Relaxed structures: Pnnm NiSb2(110) on Pm-3m SmRh(100)

2 cells of NiSb2(110) on 5 of SmRh(100), with [1-10] along [012]; the film is strained by +0.8% and −4.8% in the plane and +1.3% along its normal. The learned potential PET-MAD placed the film on the substrate, for up to three pairs of terminations. DFT then relaxed up to 6 Å on each side of the interface, with the rest of the substrate held and the rest of the film rigid, and the same atoms of each slab alone.

The interface (12 Ni, 20 Rh, 24 Sb and 20 Sm atoms), relaxed in r2SCAN+rVV10:
76
Lattice="3.4682 6.9363 0 -6.9363 3.4682 0 0 0 38.4" pbc="T T F"
Sm -6.934 3.47 7.302
Sm -3.466 3.47 7.302
Sm 0.002 3.47 7.302
Sm -3.466 6.938 7.302
Sm 0.002 6.938 7.302
Rh -1.736 1.732 8.818
Rh -5.204 5.201 8.818
Rh -1.736 5.201 8.818
Rh 1.732 5.201 8.818
Rh -1.736 8.669 8.818
Sm -6.933 3.471 10.594
Sm -3.465 3.471 10.594
Sm 0.003 3.471 10.594
Sm -3.465 6.939 10.594
Sm 0.003 6.939 10.594
Rh -1.734 1.734 12.222
Rh -5.202 5.202 12.222
Rh -1.734 5.202 12.222
Rh 1.734 5.202 12.222
Rh -1.734 8.67 12.222
Sm 0 0 13.956
Sm -3.468 3.468 13.956
Sm 0 3.468 13.956
Sm -3.468 6.936 13.956
Sm 0 6.936 13.956
Rh -1.759 1.766 15.627
Rh 1.777 5.109 15.583
Rh -1.77 5.236 15.688
Rh -5.101 5.264 15.67
Rh -1.694 8.646 15.678
Sm -3.467 10.378 17.135
Sm -0.004 6.848 17.242
Sm 0.065 3.416 17.377
Sm -3.398 3.589 17.396
Sm -3.454 7.014 18.041
Rh -1.479 9.045 18.946
Rh -1.74 1.4 18.993
Rh -1.57 4.991 19.115
Rh -5.773 5.12 19.234
Rh 1.221 4.886 19.592
Sb -3.636 9.825 20.129
Sb -0.335 7.154 20.28
Sb -3.725 4.561 20.681
Sb -0.508 2.981 20.76
Ni -4.994 2.515 21.631
Ni -4.954 6.736 21.614
Ni -1.56 0.805 21.736
Ni -1.405 5.228 21.725
Sb -2.66 7.345 22.327
Sb 1.031 5.457 22.391
Sb -3.163 1.901 23.337
Sb -6.615 3.604 23.341
Sb -1.881 4.317 24.018
Sb -5.367 6.006 24.002
Sb 0.992 5.759 25.236
Sb -2.472 7.49 25.173
Ni -0.071 3.618 25.703
Ni -3.539 5.352 25.703
Ni -0.074 7.955 25.704
Ni -3.542 9.689 25.704
Sb -1.141 1.484 26.375
Sb -4.61 3.218 26.375
Sb -1.733 4.627 27.373
Sb -5.202 6.361 27.373
Sb -0.521 7.056 28.039
Sb -3.99 8.79 28.039
Sb -1.094 1.583 29.299
Sb -4.562 3.317 29.299
Ni -2.145 3.812 29.648
Ni -5.613 5.546 29.648
Ni 1.28 6.322 29.626
Ni -2.188 8.056 29.626
Sb 0.225 4.213 30.689
Sb -3.243 5.947 30.689
Sb -0.461 7.179 31.274
Sb -3.929 8.913 31.274

The strained slab of Pnnm NiSb2(110) alone (12 Ni and 24 Sb atoms), relaxed in r2SCAN+rVV10:
36
Lattice="3.4682 6.9363 0 -6.9363 3.4682 0 0 0 24" pbc="T T F"
Sb -0.266 7.5 6.508
Sb -3.734 9.234 6.508
Sb -0.414 2.869 7.184
Sb -3.882 4.603 7.184
Ni -1.459 5.114 7.824
Ni -4.927 6.848 7.824
Ni 1.979 7.655 7.904
Ni -1.489 9.389 7.904
Sb 0.908 5.513 8.485
Sb -2.56 7.247 8.485
Sb -3.084 1.865 9.524
Sb -6.552 3.599 9.524
Sb -1.866 4.298 10.184
Sb -5.334 6.032 10.184
Sb 1.021 5.741 11.386
Sb -2.447 7.475 11.386
Ni -0.048 3.598 11.889
Ni -3.516 5.332 11.889
Ni -0.05 7.935 11.89
Ni -3.519 9.669 11.89
Sb -1.118 1.464 12.562
Sb -4.586 3.198 12.562
Sb -1.71 4.607 13.559
Sb -5.178 6.341 13.559
Sb -0.498 7.036 14.225
Sb -3.966 8.771 14.225
Sb -1.071 1.563 15.485
Sb -4.539 3.297 15.485
Ni -2.122 3.792 15.834
Ni -5.59 5.526 15.834
Ni 1.303 6.302 15.812
Ni -2.165 8.036 15.812
Sb 0.248 4.192 16.876
Sb -3.22 5.927 16.876
Sb -0.438 7.159 17.46
Sb -3.906 8.893 17.46

The interface (12 Ni, 20 Rh, 24 Sb and 20 Sm atoms), relaxed in r2SCAN+rVV10:
76
Lattice="3.4682 6.9363 0 -6.9363 3.4682 0 0 0 38.4" pbc="T T F"
Sm -6.934 3.47 7.263
Sm -3.466 3.47 7.263
Sm 0.002 3.47 7.263
Sm -3.466 6.938 7.263
Sm 0.002 6.938 7.263
Rh -1.736 1.732 8.78
Rh -5.204 5.201 8.78
Rh -1.736 5.201 8.78
Rh 1.732 5.201 8.78
Rh -1.736 8.669 8.78
Sm -6.933 3.471 10.555
Sm -3.465 3.471 10.555
Sm 0.003 3.471 10.555
Sm -3.465 6.939 10.555
Sm 0.003 6.939 10.555
Rh -1.734 1.734 12.183
Rh -5.202 5.202 12.183
Rh -1.734 5.202 12.183
Rh 1.734 5.202 12.183
Rh -1.734 8.67 12.183
Sm 0 0 13.917
Sm -3.468 3.468 13.917
Sm 0 3.468 13.917
Sm -3.468 6.936 13.917
Sm 0 6.936 13.917
Rh -1.711 1.777 15.588
Rh -5.168 5.198 15.601
Rh -1.749 5.229 15.572
Rh 1.664 5.175 15.562
Rh -1.695 8.604 15.576
Sm -3.474 10.236 17.127
Sm -3.467 3.433 17.375
Sm 0.048 3.527 17.398
Sm -0.008 7 17.435
Sm -3.565 6.937 17.491
Rh -1.731 5.282 18.519
Rh -1.475 1.559 18.644
Rh -5.387 4.994 18.679
Rh 1.67 5.465 19.308
Rh -2.252 8.608 19.274
Sb -0.024 0.236 20.34
Sb -3.366 1.979 20.308
Sb 1.455 3.171 20.708
Sb -2.161 4.607 20.945
Sb 0.771 6.053 21.808
Sb -2.683 7.836 21.798
Ni -3.789 5.709 22.545
Ni -0.306 3.925 22.551
Ni -0.283 8.237 22.638
Ni 3.17 6.54 22.69
Sb -1.348 1.802 23.197
Sb -4.819 3.542 23.177
Sb 1.495 3.215 24.237
Sb -1.977 4.959 24.249
Sb -0.738 7.395 24.947
Sb 2.72 5.653 24.96
Sb -1.311 1.917 26.034
Sb -4.779 3.651 26.034
Ni 1.091 2.39 26.639
Ni -2.377 4.124 26.639
Ni 1.081 6.708 26.592
Ni -2.387 8.442 26.592
Sb 0.021 4.586 27.345
Sb -3.447 6.32 27.345
Sb 2.904 6.011 28.259
Sb -0.565 7.745 28.259
Sb 0.649 1.505 28.99
Sb -2.82 3.239 28.99
Sb 0.063 4.679 30.256
Sb -3.405 6.413 30.256
Ni -1.033 2.478 30.459
Ni -4.501 4.212 30.459
Ni 2.495 5.204 30.546
Ni -0.973 6.938 30.546
Sb 1.402 7.352 31.265
Sb -2.066 9.086 31.265

The strained slab of Pnnm NiSb2(110) alone (12 Ni and 24 Sb atoms), relaxed in r2SCAN+rVV10:
36
Lattice="3.4682 6.9363 0 -6.9363 3.4682 0 0 0 25.6" pbc="T T F"
Sb -3.733 2.372 7.343
Sb -6.431 3.721 7.343
Sb 1.423 3.027 8.07
Sb -2.065 4.77 8.07
Sb 0.785 6.112 8.728
Sb -2.686 7.839 8.891
Ni -0.291 3.958 9.735
Ni 3.18 6.55 9.671
Ni -0.3 8.29 9.671
Ni -3.734 5.743 9.784
Sb -4.821 3.569 10.108
Sb -1.378 1.784 10.173
Sb 1.498 3.242 11.339
Sb -1.937 4.959 11.339
Sb 2.734 5.695 11.963
Sb -0.718 7.42 11.963
Sb -1.32 1.895 13.081
Sb -4.789 3.629 13.081
Ni 1.072 6.686 13.638
Ni -2.396 8.42 13.638
Ni 1.082 2.368 13.686
Ni -2.386 4.103 13.686
Sb 0.012 4.564 14.392
Sb -3.456 6.298 14.392
Sb 2.894 5.989 15.306
Sb -0.574 7.723 15.306
Sb 0.639 1.483 16.036
Sb -2.829 3.217 16.036
Sb 0.054 4.657 17.303
Sb -3.415 6.391 17.303
Ni -1.043 2.456 17.506
Ni -4.511 4.19 17.506
Ni 2.485 5.182 17.592
Ni -0.983 6.916 17.592
Sb 1.392 7.33 18.312
Sb -2.076 9.064 18.312

The interface (12 Ni, 20 Rh, 24 Sb and 20 Sm atoms), relaxed in r2SCAN+rVV10:
76
Lattice="3.4682 6.9363 0 -6.9363 3.4682 0 0 0 38.4" pbc="T T F"
Sm -6.934 3.47 7.231
Sm -3.466 3.47 7.231
Sm 0.002 3.47 7.231
Sm -3.466 6.938 7.231
Sm 0.002 6.938 7.231
Rh -1.736 1.732 8.748
Rh -5.204 5.201 8.748
Rh -1.736 5.201 8.748
Rh 1.732 5.201 8.748
Rh -1.736 8.669 8.748
Sm -6.933 3.471 10.523
Sm -3.465 3.471 10.523
Sm 0.003 3.471 10.523
Sm -3.465 6.939 10.523
Sm 0.003 6.939 10.523
Rh -1.734 1.734 12.151
Rh -5.202 5.202 12.151
Rh -1.734 5.202 12.151
Rh 1.734 5.202 12.151
Rh -1.734 8.67 12.151
Sm 0 0 13.885
Sm -3.468 3.468 13.885
Sm 0 3.468 13.885
Sm -3.468 6.936 13.885
Sm 0 6.936 13.885
Rh -1.771 1.732 15.515
Rh -1.724 5.219 15.505
Rh 1.801 5.207 15.504
Rh -5.15 5.085 15.565
Rh -1.7 8.689 15.616
Sm 0.014 3.341 17.023
Sm 0.192 6.99 17.229
Sm -3.417 6.886 17.264
Sm -3.506 3.518 17.567
Sm -3.361 10.324 17.67
Rh 1.668 4.941 18.528
Rh -1.423 5.248 18.528
Rh -1.639 1.916 18.776
Rh -1.548 8.363 18.804
Rh -5.611 5.48 19.104
Sb -0.075 3.843 20.328
Sb -3.348 5.55 20.314
Sb 1.396 6.717 20.495
Ni -4.502 3.474 20.815
Ni -0.997 6.15 20.937
Ni -4.495 7.812 20.887
Ni -0.858 1.739 21.169
Sb -2.113 8.339 21.371
Sb -2.664 2.758 22.494
Sb -6.017 4.452 22.604
Sb -1.351 5.231 23.247
Sb -4.816 6.979 23.224
Sb 1.554 6.674 24.275
Sb -1.942 8.368 24.344
Ni -3.016 1.904 24.884
Ni -6.47 3.624 24.943
Ni 0.466 4.516 24.896
Ni -3.009 6.243 24.903
Sb -0.608 2.372 25.468
Sb -4.076 4.106 25.468
Sb -1.184 5.546 26.548
Sb -4.653 7.28 26.548
Sb 0.023 7.964 27.299
Sb -3.445 9.698 27.299
Sb -0.537 2.516 28.334
Sb -4.006 4.25 28.334
Ni -1.604 4.72 28.836
Ni -5.072 6.454 28.836
Ni 1.871 7.321 28.948
Ni -1.597 9.055 28.948
Sb 0.764 5.119 29.77
Sb -2.704 6.853 29.77
Sb -3.147 1.611 30.607
Sb -6.615 3.345 30.607
Sb -1.828 4.258 31.298
Sb -5.296 5.993 31.298

The strained slab of Pnnm NiSb2(110) alone (12 Ni and 24 Sb atoms), relaxed in r2SCAN+rVV10:
36
Lattice="3.4682 6.9363 0 -6.9363 3.4682 0 0 0 25.6" pbc="T T F"
Sb 0.228 3.881 7.31
Sb -3.24 5.615 7.31
Ni -0.861 6.037 7.997
Ni -4.329 7.771 7.997
Ni -0.809 1.806 8.081
Ni -4.278 3.54 8.081
Sb 1.559 6.541 8.25
Sb -1.91 8.275 8.25
Sb -2.509 2.742 9.555
Sb -5.977 4.476 9.555
Sb -1.275 5.208 10.284
Sb -4.744 6.942 10.284
Sb 1.612 6.65 11.238
Sb -1.856 8.384 11.238
Ni -2.934 1.895 11.915
Ni -6.402 3.629 11.915
Ni 0.544 4.51 11.943
Ni -2.924 6.244 11.943
Sb -0.53 2.368 12.493
Sb -3.998 4.102 12.493
Sb -1.107 5.542 13.573
Sb -4.575 7.277 13.573
Sb 0.101 7.96 14.324
Sb -3.367 9.694 14.324
Sb -0.46 2.512 15.358
Sb -3.928 4.246 15.358
Ni -1.526 4.716 15.861
Ni -4.994 6.451 15.861
Ni 1.949 7.317 15.973
Ni -1.519 9.051 15.973
Sb 0.842 5.115 16.795
Sb -2.626 6.849 16.795
Sb -3.069 1.607 17.631
Sb -6.538 3.341 17.631
Sb -1.75 4.255 18.323
Sb -5.218 5.989 18.323
